Relaxed point defects in CdP2 (P43212)

Each is one defect in a periodic cell, named by the atoms that it adds and removes. Nearby atoms may have rearranged, and its site needn't be the most stable one. Unless it was free, the lattice is the bulk crystal's, which may come from another functional.

Si in place of one P atom (Cd64P127Si, charge -1), relaxed in r2SCAN:
192
Lattice="10.6356 10.6356 0 -10.6356 10.6356 0 0 0 19.8375" pbc="T T T"
Cd -1.98 6.123 0.961
Cd 3.331 6.124 0.955
Cd -1.988 11.449 0.957
Cd 8.649 11.444 0.957
Cd -7.306 11.451 0.961
Cd 3.334 11.452 0.956
Cd -1.985 16.766 0.957
Cd 3.333 16.762 0.956
P -3.798 4.287 1.293
P 1.517 4.291 1.297
P -9.116 9.606 1.294
P -3.8 9.611 1.295
P 1.519 9.62 1.287
P 6.836 9.606 1.296
P -3.793 14.926 1.289
P 1.517 14.927 1.297
P 2.554 8.108 2.438
P -2.763 2.782 2.456
P 2.552 2.786 2.461
P -0.106 5.186 2.503
P -8.082 8.098 2.455
P -2.763 8.103 2.453
P 7.868 8.099 2.46
P -5.424 10.506 2.497
P -0.106 10.511 2.491
P 5.211 10.507 2.492
P -2.766 13.42 2.46
P 2.553 13.422 2.461
P -5.42 15.823 2.486
P -0.105 15.827 2.498
P 5.214 15.822 2.492
P -0.106 21.14 2.49
P 4.172 9.001 3.649
P -1.144 3.68 3.664
P -6.454 8.991 3.651
P -1.14 9.003 3.651
P -6.457 14.326 3.654
P -1.142 14.32 3.658
P 4.178 14.319 3.658
P -1.144 19.639 3.656
Cd 0.673 1.839 4.015
Cd -4.641 7.159 3.999
Cd 0.683 7.176 3.995
Cd 5.983 7.157 4.003
Cd -4.654 12.484 4.009
Cd 0.67 12.481 4.002
Cd 5.992 12.477 4
Cd 0.673 17.805 4.006
Cd -1.83 4.643 5.941
Cd 3.453 4.637 5.923
Cd -7.17 9.936 5.915
Cd -1.848 9.946 5.924
Cd 3.471 9.956 5.919
Cd 8.8 9.968 5.927
Cd -1.854 15.275 5.921
Cd 3.479 15.278 5.924
P 1.642 6.483 6.224
P -8.988 11.726 6.234
P -3.693 6.449 6.252
P -3.687 11.763 6.259
P 1.632 11.772 6.255
P 6.945 11.77 6.25
P -3.69 17.087 6.26
P 1.635 17.083 6.258
P 2.556 2.73 7.4
P -5.192 5.42 7.426
P 0.126 5.452 7.385
P 2.535 8.086 7.449
P -10.515 10.742 7.421
P -5.194 10.725 7.417
P 0.127 10.736 7.419
P 5.442 10.732 7.415
P -5.194 16.048 7.42
P 0.124 16.052 7.418
P -2.793 8.067 7.459
P 7.843 8.079 7.456
P -2.793 13.393 7.458
P 2.532 13.393 7.458
P 7.853 13.373 7.465
P 2.531 18.699 7.466
Si 1.039 3.809 8.633
P -4.292 9.111 8.615
P 1.029 9.115 8.618
P 6.332 9.107 8.62
P -4.298 14.427 8.624
P 1.025 14.431 8.618
P 6.35 14.425 8.615
P 1.021 19.751 8.61
Cd -0.801 7.276 8.937
Cd -6.169 12.624 8.926
Cd -0.751 2.05 9.001
Cd -6.125 7.301 8.962
Cd 4.488 7.283 8.968
Cd -0.816 12.618 8.951
Cd 4.516 12.617 8.958
Cd -0.811 17.944 8.957
Cd 2.006 4.518 10.823
Cd -3.298 4.5 10.862
Cd -8.647 9.844 10.86
Cd -3.329 9.814 10.87
Cd 1.993 9.814 10.874
Cd 7.294 9.816 10.875
Cd -3.341 15.146 10.876
Cd 1.99 15.142 10.872
P -1.489 6.342 11.222
P 9.104 11.635 11.215
P -6.833 11.681 11.22
P -1.517 11.661 11.212
P 3.801 11.662 11.219
P -1.516 16.977 11.218
P 3.805 16.977 11.217
P 3.811 6.353 11.252
P 0.107 0.125 12.413
P -5.199 5.443 12.408
P 0.139 5.455 12.43
P 5.436 5.459 12.439
P -2.542 7.844 12.375
P 2.774 7.862 12.403
P -5.208 10.765 12.408
P 0.108 10.765 12.41
P 5.421 10.764 12.422
P -7.866 13.179 12.393
P -2.552 13.167 12.373
P 2.766 13.17 12.379
P 8.088 13.153 12.373
P 0.11 16.081 12.415
P -2.542 18.487 12.382
P 2.765 18.487 12.37
P 1.141 1.634 13.578
P -4.172 6.953 13.575
P 1.141 6.973 13.598
P 6.478 6.963 13.595
P -4.172 12.266 13.576
P 1.141 12.271 13.575
P 6.458 12.274 13.579
P 1.145 17.589 13.576
Cd -0.665 3.48 13.901
Cd -5.987 8.794 13.907
Cd -0.673 8.797 13.917
Cd 4.657 8.794 13.926
Cd -5.986 14.105 13.915
Cd -0.674 14.107 13.912
Cd 4.652 14.113 13.911
Cd -0.662 19.433 13.914
Cd -3.464 5.988 15.828
Cd 1.853 5.993 15.835
Cd -8.791 11.307 15.827
Cd -3.47 11.308 15.83
Cd 1.849 11.305 15.83
Cd 7.166 11.309 15.831
Cd -3.466 16.626 15.84
Cd 1.849 16.627 15.831
P -1.628 4.174 16.172
P 3.689 4.177 16.178
P -6.95 9.495 16.172
P -1.634 9.496 16.177
P 3.688 9.496 16.183
P 9.005 9.494 16.176
P -1.631 14.812 16.175
P 3.687 14.814 16.173
P -0.124 5.211 17.336
P 5.194 5.214 17.34
P -5.444 10.529 17.335
P -0.127 10.532 17.336
P 5.195 10.532 17.341
P 10.51 10.53 17.339
P -0.124 15.847 17.335
P 5.194 15.849 17.334
P -2.528 2.554 17.375
P -7.846 7.871 17.374
P -2.531 7.87 17.375
P 2.789 7.872 17.382
P -7.849 13.188 17.374
P -2.53 13.189 17.375
P 2.788 13.189 17.372
P -2.527 18.508 17.379
P -1.024 1.517 18.539
P -6.341 6.835 18.537
P -1.025 6.834 18.537
P 4.296 6.837 18.54
P -6.344 12.151 18.537
P -1.025 12.155 18.538
P 4.294 12.157 18.537
P -1.021 17.47 18.538
Cd 0.814 3.331 18.88
Cd -4.504 8.65 18.877
Cd 0.811 8.649 18.876
Cd 6.132 8.648 18.88
Cd -4.506 13.965 18.876
Cd 0.814 13.966 18.877
Cd 6.133 13.967 18.876
Cd 0.815 19.284 18.877

Si in place of one P atom (Cd64P127Si, charge +1), relaxed in r2SCAN:
192
Lattice="10.6356 10.6356 0 -10.6356 10.6356 0 0 0 19.8375" pbc="T T T"
Cd -1.983 6.123 0.957
Cd 3.333 6.123 0.953
Cd -7.301 11.438 0.957
Cd -1.986 11.444 0.954
Cd 3.328 11.453 0.956
Cd 8.663 11.453 0.973
Cd -1.978 16.761 0.957
Cd 3.333 16.756 0.956
P -3.787 4.28 1.313
P 1.524 4.288 1.3
P -9.116 9.599 1.303
P -3.798 9.605 1.297
P 1.521 9.615 1.293
P 6.844 9.618 1.309
P -3.786 14.923 1.287
P 1.521 14.924 1.302
P 2.565 8.109 2.448
P -2.748 2.789 2.491
P 2.563 2.782 2.457
P -0.094 5.194 2.498
P -8.078 8.091 2.463
P -2.757 8.101 2.457
P 7.876 8.101 2.465
P -5.42 10.498 2.501
P -0.102 10.512 2.493
P 5.215 10.507 2.501
P -2.759 13.417 2.456
P 2.554 13.419 2.466
P -5.41 15.826 2.478
P -0.101 15.823 2.5
P 5.216 15.816 2.498
P -0.096 21.134 2.507
P -6.439 14.319 3.638
P -1.108 3.689 3.68
P -6.448 8.983 3.658
P -1.139 9.006 3.654
P 4.183 8.997 3.662
P -1.139 14.316 3.659
P 4.182 14.312 3.664
P -1.137 19.625 3.669
Cd 0.699 1.835 4.006
Cd -4.626 7.147 3.991
Cd 0.673 7.186 3.971
Cd 5.994 7.152 3.996
Cd -4.636 12.477 3.993
Cd 0.67 12.481 3.999
Cd 5.994 12.479 4.01
Cd 0.679 17.791 4.005
Cd -1.855 4.66 5.928
Cd 3.51 4.672 5.872
Cd -7.15 9.923 5.917
Cd 8.806 9.945 5.93
Cd -1.838 9.976 5.907
Cd 3.468 9.971 5.908
Cd -1.845 15.274 5.914
Cd 3.477 15.278 5.919
P 1.658 6.473 6.205
P -3.67 6.476 6.282
P -8.966 11.74 6.257
P -3.686 11.769 6.254
P 1.639 11.786 6.255
P 6.961 11.759 6.276
P -3.678 17.093 6.257
P 1.638 17.086 6.265
P 2.607 2.76 7.372
P -5.168 5.41 7.421
P 2.522 8.086 7.439
P -10.495 10.726 7.435
P -5.191 10.731 7.415
P 5.44 10.734 7.43
P 0.128 10.755 7.412
P -5.18 16.051 7.414
P 0.127 16.051 7.418
P 0.188 5.516 7.494
P -2.78 8.107 7.467
P 7.846 8.077 7.467
P -2.785 13.392 7.454
P 2.536 13.403 7.462
P 7.86 13.39 7.466
P 2.537 18.7 7.472
Si 0.951 3.714 8.511
P -4.296 9.12 8.627
P 1.031 9.139 8.607
P 6.328 9.101 8.626
P -4.285 14.429 8.616
P 1.024 14.432 8.621
P 6.353 14.417 8.634
P 1.03 19.733 8.629
Cd 4.491 7.283 8.94
Cd -0.856 1.902 9.028
Cd -6.118 7.294 8.975
Cd -0.832 7.386 9.014
Cd -6.125 12.623 8.951
Cd -0.814 12.624 8.962
Cd 4.496 12.614 8.967
Cd -0.816 17.925 8.964
Cd -3.346 4.49 10.898
Cd -8.654 9.801 10.881
Cd -3.342 9.828 10.882
Cd 1.981 9.829 10.875
Cd 7.268 9.783 10.895
Cd -3.334 15.128 10.873
Cd 1.977 15.132 10.878
Cd 1.883 4.438 10.964
P -1.549 6.342 11.23
P 3.759 6.31 11.186
P -6.85 11.651 11.206
P -1.527 11.658 11.213
P 3.791 11.657 11.223
P -1.529 16.966 11.217
P 3.793 16.965 11.221
P 9.085 11.603 11.26
P 2.741 7.826 12.349
P -5.224 5.435 12.427
P 5.396 5.421 12.393
P -2.573 7.855 12.389
P -10.539 10.72 12.431
P 5.4 10.748 12.429
P -5.234 10.755 12.414
P 0.097 10.758 12.411
P -7.889 13.129 12.401
P 8.065 13.14 12.389
P -2.564 13.16 12.381
P 2.752 13.161 12.383
P 0.095 16.067 12.413
P -2.569 18.459 12.394
P 2.757 18.471 12.383
P 0.042 5.446 12.458
P 1.119 1.598 13.593
P -4.193 6.948 13.585
P 1.125 6.945 13.579
P 6.428 6.924 13.569
P -4.19 12.261 13.575
P 1.13 12.261 13.579
P 6.438 12.253 13.592
P 1.132 17.569 13.578
Cd -0.701 3.431 13.946
Cd -6.006 8.782 13.925
Cd -0.684 8.8 13.922
Cd 4.618 8.766 13.918
Cd -5.991 14.101 13.928
Cd -0.68 14.098 13.92
Cd 4.628 14.099 13.927
Cd -0.683 19.392 13.941
Cd -3.482 5.988 15.844
Cd 1.834 5.989 15.844
Cd -3.478 11.304 15.837
Cd 1.838 11.305 15.839
Cd 7.154 11.301 15.848
Cd -3.481 16.616 15.838
Cd 1.844 16.621 15.839
Cd -8.797 11.293 15.858
P -1.648 4.172 16.189
P 3.669 4.174 16.177
P -6.957 9.491 16.182
P -1.64 9.493 16.179
P 3.673 9.488 16.176
P 8.993 9.493 16.184
P -1.636 14.809 16.174
P 3.679 14.809 16.183
P -0.134 5.205 17.344
P 5.182 5.205 17.336
P -5.448 10.525 17.34
P -0.134 10.528 17.34
P 5.179 10.521 17.34
P -0.132 15.845 17.336
P 5.185 15.842 17.347
P -2.539 2.547 17.39
P -7.854 7.866 17.38
P -2.535 7.867 17.378
P 2.78 7.867 17.381
P 10.498 10.524 17.351
P -7.853 13.181 17.38
P -2.536 13.186 17.371
P 2.781 13.184 17.379
P -2.54 18.502 17.378
P -1.029 1.516 18.549
P -6.346 6.833 18.542
P -1.027 6.833 18.54
P 4.289 6.831 18.537
P 4.289 12.15 18.538
P -6.342 12.15 18.539
P -1.031 12.154 18.537
P -1.032 17.466 18.535
Cd 0.811 3.326 18.883
Cd -4.508 8.644 18.88
Cd 0.806 8.649 18.88
Cd 6.128 8.649 18.881
Cd -4.504 13.962 18.875
Cd 0.808 13.964 18.881
Cd 6.124 13.962 18.889
Cd 0.807 19.275 18.88

Si in place of one P atom (Cd64P127Si, atomic moments summing to 0.5 μB), relaxed in r2SCAN:
192
Lattice="10.6356 10.6356 0 -10.6356 10.6356 0 0 0 19.8375" pbc="T T T"
Cd -1.982 6.123 0.957
Cd 3.334 6.123 0.952
Cd -7.303 11.443 0.958
Cd -1.986 11.446 0.954
Cd 8.656 11.447 0.966
Cd 3.335 11.452 0.955
Cd -1.98 16.764 0.956
Cd 3.334 16.758 0.956
P -3.792 4.283 1.303
P 1.521 4.29 1.297
P -9.115 9.602 1.298
P -3.798 9.609 1.296
P 1.523 9.619 1.287
P 6.841 9.61 1.301
P -3.788 14.924 1.287
P 1.52 14.924 1.299
P 2.561 8.108 2.438
P -2.754 2.785 2.474
P 2.559 2.784 2.457
P -0.098 5.191 2.5
P -8.079 8.094 2.458
P -2.759 8.102 2.453
P 7.872 8.099 2.463
P -5.422 10.501 2.499
P -0.102 10.511 2.489
P 5.215 10.506 2.497
P -2.762 13.418 2.457
P 2.555 13.418 2.463
P -5.413 15.823 2.48
P -0.102 15.823 2.498
P 5.216 15.818 2.495
P -0.1 21.137 2.5
P -6.447 14.322 3.644
P -1.126 3.687 3.671
P -6.451 8.988 3.655
P -1.138 9.004 3.65
P 4.177 8.998 3.654
P -1.14 14.317 3.657
P 4.181 14.314 3.661
P -1.14 19.632 3.663
Cd 0.685 1.84 4.006
Cd -4.635 7.153 3.992
Cd 0.683 7.185 3.977
Cd 5.988 7.154 3.999
Cd -4.644 12.479 4
Cd 0.671 12.48 3.999
Cd 5.995 12.477 4.005
Cd 0.676 17.796 4.003
Cd -1.84 4.66 5.931
Cd 3.484 4.658 5.892
Cd -7.157 9.931 5.915
Cd -1.841 9.961 5.912
Cd 3.472 9.964 5.911
Cd 8.806 9.956 5.93
Cd -1.848 15.275 5.916
Cd 3.477 15.276 5.92
P 1.654 6.482 6.207
P -8.974 11.742 6.244
P -3.685 6.462 6.264
P -3.684 11.766 6.255
P 1.637 11.778 6.254
P 6.959 11.767 6.266
P -3.683 17.09 6.258
P 1.637 17.085 6.26
P 2.592 2.744 7.386
P -5.181 5.413 7.423
P 0.15 5.487 7.423
P 2.533 8.085 7.442
P -10.498 10.738 7.428
P -5.189 10.727 7.416
P 0.13 10.743 7.414
P 5.445 10.734 7.421
P -5.185 16.047 7.416
P 0.127 16.05 7.417
P -2.785 8.084 7.458
P 7.847 8.077 7.462
P -2.784 13.391 7.454
P 2.535 13.397 7.459
P 7.862 13.39 7.464
P 2.535 18.7 7.467
Si 1.007 3.776 8.572
P -4.292 9.112 8.618
P 1.031 9.123 8.61
P 6.331 9.102 8.622
P -4.287 14.425 8.618
P 1.025 14.429 8.618
P 6.352 14.421 8.625
P 1.027 19.741 8.62
Cd -6.138 12.617 8.942
Cd -0.813 1.961 9.014
Cd -6.121 7.295 8.967
Cd -0.816 7.327 8.971
Cd 4.491 7.28 8.952
Cd -0.813 12.618 8.956
Cd 4.506 12.615 8.962
Cd -0.812 17.932 8.96
Cd -3.327 4.495 10.881
Cd 1.909 4.451 10.921
Cd -8.649 9.818 10.872
Cd -3.336 9.821 10.873
Cd 1.985 9.82 10.872
Cd 7.28 9.797 10.884
Cd -3.334 15.134 10.872
Cd 1.983 15.135 10.874
P -1.523 6.341 11.224
P 3.771 6.315 11.207
P 9.097 11.618 11.241
P -6.842 11.663 11.214
P -1.522 11.658 11.211
P 3.795 11.658 11.219
P -1.523 16.971 11.217
P 3.798 16.97 11.219
P 0.102 0.102 12.425
P -5.213 5.438 12.418
P 5.41 5.431 12.406
P -2.56 7.849 12.379
P 2.755 7.836 12.367
P -5.22 10.758 12.41
P 0.102 10.76 12.409
P 5.41 10.755 12.424
P -7.876 13.146 12.406
P 8.075 13.146 12.382
P -2.557 13.162 12.377
P 2.759 13.164 12.38
P 0.102 16.072 12.414
P -2.56 18.47 12.387
P 2.761 18.477 12.378
P 0.076 5.45 12.454
P 1.129 1.61 13.591
P -4.182 6.948 13.579
P 6.444 6.935 13.575
P 1.132 6.959 13.587
P -4.179 12.26 13.575
P 1.136 12.264 13.576
P 6.448 12.26 13.585
P 1.138 17.576 13.577
Cd -0.686 3.448 13.93
Cd -5.996 8.786 13.917
Cd -0.68 8.797 13.917
Cd 4.632 8.776 13.916
Cd -5.985 14.099 13.925
Cd -0.676 14.1 13.917
Cd 4.64 14.104 13.92
Cd -0.675 19.407 13.929
Cd -3.473 5.986 15.835
Cd 1.842 5.988 15.839
Cd -8.794 11.297 15.847
Cd -3.474 11.304 15.834
Cd 1.844 11.303 15.835
Cd 7.16 11.303 15.84
Cd -3.477 16.619 15.835
Cd 1.846 16.622 15.836
P -1.639 4.171 16.183
P 3.679 4.173 16.176
P -6.953 9.491 16.176
P -1.637 9.494 16.177
P 3.68 9.489 16.176
P 8.998 9.491 16.179
P -1.635 14.81 16.173
P 3.683 14.809 16.177
P -0.13 5.207 17.34
P 5.187 5.208 17.337
P -5.446 10.526 17.336
P -0.13 10.53 17.337
P 5.186 10.524 17.337
P 10.502 10.524 17.345
P -0.129 15.844 17.335
P 5.189 15.844 17.339
P -2.535 2.548 17.382
P -7.851 7.867 17.377
P -2.533 7.868 17.375
P 2.783 7.867 17.378
P -7.851 13.184 17.377
P -2.534 13.186 17.372
P 2.784 13.185 17.375
P -2.536 18.502 17.376
P -1.027 1.515 18.544
P -6.343 6.834 18.538
P -1.026 6.834 18.537
P 4.292 6.833 18.536
P -6.343 12.15 18.537
P -1.028 12.154 18.535
P 4.291 12.151 18.535
P -1.028 17.468 18.535
Cd 0.812 3.328 18.881
Cd -4.505 8.647 18.878
Cd 0.809 8.649 18.877
Cd 6.129 8.647 18.881
Cd -4.505 13.963 18.875
Cd 0.811 13.965 18.879
Cd 6.128 13.963 18.882
Cd 0.81 19.278 18.879

One interstitial H atom (Cd32HP64, charge +1), loosely relaxed in r2SCAN:
97
Lattice="10.6356 0 0 0 10.6356 0 0 0 19.8375" pbc="T T T"
Cd 3.329 0.822 0.971
Cd 8.649 0.824 0.967
Cd 3.326 6.14 0.975
Cd 8.647 6.137 0.98
P 1.518 4.302 1.298
P 6.839 4.299 1.3
P 1.521 9.62 1.297
P 6.836 9.625 1.301
P 2.556 2.795 2.461
P 7.874 2.793 2.465
P 5.216 5.202 2.495
P 10.534 5.2 2.499
P 2.557 8.117 2.464
P 7.872 8.116 2.462
P 5.213 10.52 2.499
P 10.532 10.518 2.492
P 4.181 3.697 3.655
P 9.5 3.693 3.659
P 4.182 9.013 3.661
P 9.498 9.015 3.656
Cd 0.674 1.856 3.992
Cd 5.988 1.859 3.996
Cd 0.673 7.181 3.994
Cd 5.991 7.178 3.995
Cd 3.471 4.66 5.902
Cd 8.782 4.669 5.899
Cd 3.479 9.969 5.914
Cd 8.785 9.976 5.905
P 1.641 1.144 6.244
P 1.637 6.47 6.247
P 6.945 1.148 6.253
P 6.945 6.474 6.254
P 0.135 0.113 7.409
P 5.453 0.109 7.428
P 2.541 2.769 7.438
P 7.838 2.786 7.434
P 0.133 5.431 7.405
P 5.44 5.437 7.415
P 7.856 8.092 7.448
P 2.535 8.089 7.45
P 1.032 3.806 8.597
P 6.335 3.811 8.612
P 1.021 9.121 8.61
P 6.36 9.126 8.628
Cd 4.503 1.994 8.94
Cd 9.817 2.016 8.886
Cd 4.512 7.323 8.939
Cd 9.822 7.306 8.929
Cd 2.009 4.525 10.824
Cd 2.061 9.774 10.827
Cd 7.277 4.555 10.851
Cd 7.311 9.821 10.892
P 3.804 1.029 11.212
P 9.055 1.131 11.172
P 3.794 6.381 11.21
P 9.118 6.368 11.201
P 0.148 0.327 12.263
P 5.428 0.139 12.417
P 2.775 2.562 12.358
P 8.047 2.602 12.393
P 0.107 5.419 12.359
P 5.407 5.47 12.407
P 2.761 7.869 12.404
P 8.112 7.86 12.414
H 10.16 10.242 13.29
P 1.157 1.731 13.59
P 6.446 1.653 13.58
P 1.186 6.851 13.565
P 6.451 6.956 13.581
Cd 4.644 3.496 13.919
Cd 9.931 3.533 13.932
Cd 4.661 8.804 13.937
Cd 9.869 8.278 14.273
Cd 1.837 0.672 15.846
Cd 7.122 0.716 15.848
Cd 1.861 5.967 15.873
Cd 7.124 6.008 15.861
P 3.691 4.175 16.178
P 8.978 4.208 16.183
P 3.676 9.505 16.173
P 8.952 9.529 16.227
P 10.489 5.234 17.341
P 5.175 10.535 17.347
P 2.775 2.559 17.371
P 8.092 2.573 17.377
P 5.176 5.217 17.359
P 2.768 7.881 17.369
P 8.071 7.883 17.416
P 10.501 10.542 17.351
P 4.275 1.523 18.542
P 9.601 1.535 18.537
P 4.266 6.844 18.542
P 9.597 6.849 18.554
Cd 0.806 3.348 18.882
Cd 6.116 3.333 18.896
Cd 0.807 8.654 18.894
Cd 6.089 8.658 18.911

One interstitial F atom (Cd32FP64, charge +1), loosely relaxed in r2SCAN:
97
Lattice="10.6356 0 0 0 10.6356 0 0 0 19.8375" pbc="T T T"
F 1.964 5.203 0.598
Cd 3.362 0.751 0.926
Cd 8.644 0.794 0.983
Cd 8.636 6.131 0.96
Cd 3.881 6.579 1.016
P 6.863 4.265 1.322
P 1.529 9.599 1.311
P 6.831 9.592 1.314
P 1.172 3.934 1.405
P 2.63 2.766 2.45
P 7.873 2.757 2.495
P 2.569 8.123 2.52
P 7.876 8.094 2.48
P 5.223 10.518 2.518
P 10.54 10.494 2.502
P 5.319 5.193 2.576
P 10.46 5.177 2.594
P 9.471 3.643 3.74
P 4.16 3.742 3.692
P 4.191 9.039 3.713
P 9.502 8.996 3.674
Cd 0.685 1.804 4.019
Cd 5.975 1.859 4.036
Cd 0.69 7.18 4.061
Cd 6.027 7.213 4.085
Cd 8.791 9.957 5.944
Cd 8.787 4.637 5.995
Cd 3.48 4.652 5.988
Cd 3.489 9.968 5.979
P 1.653 1.139 6.271
P 6.951 1.138 6.276
P 1.647 6.454 6.292
P 6.971 6.456 6.305
P 0.137 0.108 7.425
P 5.457 0.107 7.454
P 7.85 2.749 7.492
P 2.535 2.761 7.482
P 0.137 5.425 7.452
P 5.458 5.426 7.458
P 2.539 8.082 7.486
P 7.865 8.085 7.493
P 1.029 3.797 8.643
P 6.344 3.792 8.646
P 1.03 9.126 8.634
P 6.353 9.118 8.646
Cd 4.509 1.986 8.99
Cd 9.834 1.979 8.982
Cd 4.515 7.311 8.994
Cd 9.839 7.312 8.994
Cd 1.998 4.495 10.899
Cd 7.315 4.497 10.896
Cd 1.994 9.812 10.896
Cd 7.319 9.817 10.897
P 3.8 1.014 11.232
P 9.128 1.015 11.229
P 3.808 6.33 11.233
P 9.129 6.328 11.231
P 0.113 0.118 12.427
P 5.429 0.117 12.417
P 2.769 2.524 12.393
P 8.088 2.524 12.385
P 0.115 5.432 12.43
P 5.431 5.433 12.431
P 2.769 7.835 12.393
P 8.088 7.839 12.383
P 1.143 1.625 13.586
P 6.459 1.626 13.573
P 1.149 6.935 13.594
P 6.466 6.944 13.585
Cd 4.648 3.46 13.925
Cd 9.969 3.458 13.916
Cd 4.655 8.781 13.912
Cd 9.977 8.768 13.902
Cd 7.187 0.649 15.797
Cd 1.85 0.669 15.83
Cd 7.197 5.965 15.813
Cd 1.855 5.989 15.854
P 3.694 4.177 16.192
P 9.028 4.159 16.182
P 3.694 9.513 16.162
P 9.016 9.457 16.156
P 5.226 5.2 17.324
P 10.502 10.499 17.325
P 5.205 10.551 17.309
P 2.805 2.544 17.383
P 8.082 2.538 17.351
P 10.522 5.188 17.37
P 8.135 7.837 17.365
P 2.814 7.887 17.368
P 9.535 1.435 18.52
P 4.315 1.514 18.538
P 4.388 6.891 18.454
P 9.635 6.826 18.562
Cd 0.739 3.171 18.745
Cd 6.21 8.714 18.823
Cd 6.146 3.329 18.883
Cd 0.835 8.639 18.874

One interstitial F atom (Cd64FP128, charge -1), relaxed in r2SCAN:
193
Lattice="10.6356 10.6356 0 -10.6356 10.6356 0 0 0 19.8375" pbc="T T T"
F 6.502 6.501 0.002
Cd 3.411 6.128 0.935
Cd -2.045 16.755 0.896
Cd 3.322 16.763 0.947
Cd -1.977 6.129 0.956
Cd 3.354 11.438 0.958
Cd -7.29 11.463 0.951
Cd -1.974 11.451 0.97
Cd 8.664 11.462 0.967
P -3.794 4.295 1.304
P 1.549 4.299 1.304
P -9.104 9.62 1.296
P -3.79 9.604 1.303
P 1.546 9.59 1.296
P 6.856 9.658 1.321
P 1.51 14.931 1.306
P -3.731 14.804 1.357
P 7.911 8.138 2.443
P 2.568 13.424 2.448
P -2.756 2.798 2.476
P 2.565 2.785 2.475
P -0.088 5.189 2.491
P -8.083 8.103 2.455
P -2.754 8.101 2.469
P 2.587 8.087 2.46
P -5.418 10.501 2.499
P -0.077 10.495 2.491
P 5.221 10.524 2.524
P -5.38 15.774 2.475
P -0.123 15.817 2.498
P 5.212 15.832 2.493
P -0.083 21.16 2.502
P -2.759 13.326 2.562
P -1.127 3.694 3.667
P -6.458 8.996 3.657
P -1.121 8.998 3.66
P 4.205 8.988 3.667
P -6.44 14.313 3.672
P -1.105 14.295 3.684
P 4.182 14.325 3.658
P -1.125 19.658 3.665
Cd 6.036 7.133 3.93
Cd 0.687 1.852 4.004
Cd -4.643 7.161 4.002
Cd 0.699 7.158 3.989
Cd -4.677 12.449 4.049
Cd 0.704 12.475 3.996
Cd 5.991 12.488 4.013
Cd 0.658 17.79 3.984
Cd -1.841 4.649 5.917
Cd 3.481 4.648 5.907
Cd -7.16 9.966 5.913
Cd -1.841 9.962 5.912
Cd 3.485 9.953 5.908
Cd 8.798 9.972 5.911
Cd -1.845 15.281 5.906
Cd 3.464 15.285 5.908
P -3.681 17.098 6.242
P -3.684 6.459 6.262
P 1.641 6.46 6.261
P -8.996 11.782 6.267
P -3.684 11.762 6.286
P 1.649 11.77 6.261
P 6.958 11.782 6.267
P 1.628 17.1 6.256
P -5.192 5.421 7.416
P 0.134 5.425 7.418
P 7.854 8.084 7.448
P -10.504 10.747 7.426
P -5.192 10.731 7.442
P 0.135 10.741 7.418
P 5.452 10.742 7.424
P -5.18 16.062 7.412
P 0.128 16.06 7.421
P 2.539 2.772 7.462
P -2.786 8.083 7.462
P 2.537 8.082 7.464
P -2.785 13.401 7.465
P 2.538 13.401 7.458
P 7.853 13.406 7.466
P 2.532 18.72 7.458
P 1.029 3.802 8.62
P -4.293 9.105 8.635
P 1.029 9.117 8.621
P 6.352 9.116 8.618
P -4.29 14.44 8.623
P 1.03 14.435 8.618
P 6.34 14.437 8.622
P 1.027 19.755 8.621
Cd -0.808 1.991 8.967
Cd -6.133 7.298 8.961
Cd -0.809 7.305 8.957
Cd 4.516 7.3 8.959
Cd -6.126 12.628 8.966
Cd -0.81 12.624 8.96
Cd 4.508 12.62 8.964
Cd -0.815 17.942 8.96
Cd -3.338 4.502 10.877
Cd 1.992 4.508 10.871
Cd -8.645 9.827 10.871
Cd -3.331 9.826 10.881
Cd 1.988 9.825 10.877
Cd 7.306 9.819 10.877
Cd 1.984 15.142 10.874
Cd -3.336 15.151 10.878
P -1.531 6.342 11.203
P 3.805 6.345 11.215
P -6.833 11.665 11.217
P -1.518 11.664 11.216
P 3.8 11.665 11.219
P 9.119 11.662 11.216
P -1.52 16.987 11.219
P 3.801 16.976 11.216
P 0.112 0.131 12.411
P -5.215 5.443 12.421
P 0.095 5.444 12.395
P 5.427 5.455 12.424
P -2.551 7.849 12.376
P 2.766 7.85 12.373
P -5.21 10.769 12.418
P 0.106 10.77 12.419
P 5.425 10.763 12.415
P -7.864 13.174 12.376
P -2.553 13.173 12.374
P 2.767 13.174 12.38
P 8.085 13.167 12.381
P 0.107 16.087 12.413
P -2.551 18.49 12.39
P 2.771 18.489 12.372
P 1.146 1.64 13.571
P -4.176 6.952 13.575
P 1.127 6.951 13.55
P 6.464 6.953 13.594
P -4.175 12.277 13.576
P 1.135 12.284 13.576
P 6.464 12.263 13.582
P 1.147 17.594 13.57
Cd -0.67 3.476 13.924
Cd -5.986 8.794 13.92
Cd -0.673 8.795 13.926
Cd 4.646 8.79 13.931
Cd -5.988 14.116 13.93
Cd -0.682 14.12 13.929
Cd 4.65 14.099 13.93
Cd -0.664 19.433 13.927
Cd -3.474 5.992 15.835
Cd 1.813 5.958 15.788
Cd -8.782 11.322 15.833
Cd -3.477 11.335 15.847
Cd 1.841 11.338 15.84
Cd 1.854 16.627 15.824
Cd 7.154 11.292 15.853
Cd -3.5 16.67 15.905
P -1.64 4.177 16.18
P 3.677 4.195 16.164
P -6.941 9.508 16.17
P -1.638 9.515 16.177
P 3.661 9.53 16.153
P 9.023 9.509 16.172
P -1.645 14.84 16.17
P 3.69 14.817 16.18
P -0.135 5.218 17.337
P 2.691 7.877 17.275
P -5.446 10.549 17.345
P 5.182 10.512 17.339
P -0.14 10.559 17.345
P 10.524 10.553 17.333
P 5.197 15.848 17.344
P -0.11 15.857 17.312
P -2.533 2.552 17.382
P 5.138 5.256 17.359
P -7.837 7.88 17.362
P -2.534 7.882 17.369
P -7.85 13.2 17.363
P -2.547 13.223 17.377
P 2.789 13.203 17.389
P -2.497 18.546 17.394
P -1.015 1.532 18.541
P -6.34 6.842 18.534
P -1.032 6.845 18.534
P 4.168 6.903 18.479
P 4.296 12.145 18.531
P -6.337 12.186 18.534
P -1.045 12.181 18.541
P -0.976 17.491 18.516
Cd 0.827 3.345 18.885
Cd 6.12 8.588 18.942
Cd -4.506 8.66 18.88
Cd 0.816 8.662 18.866
Cd -4.505 14.049 18.9
Cd 0.803 13.99 18.879
Cd 6.128 13.958 18.89
Cd 0.827 19.299 18.87
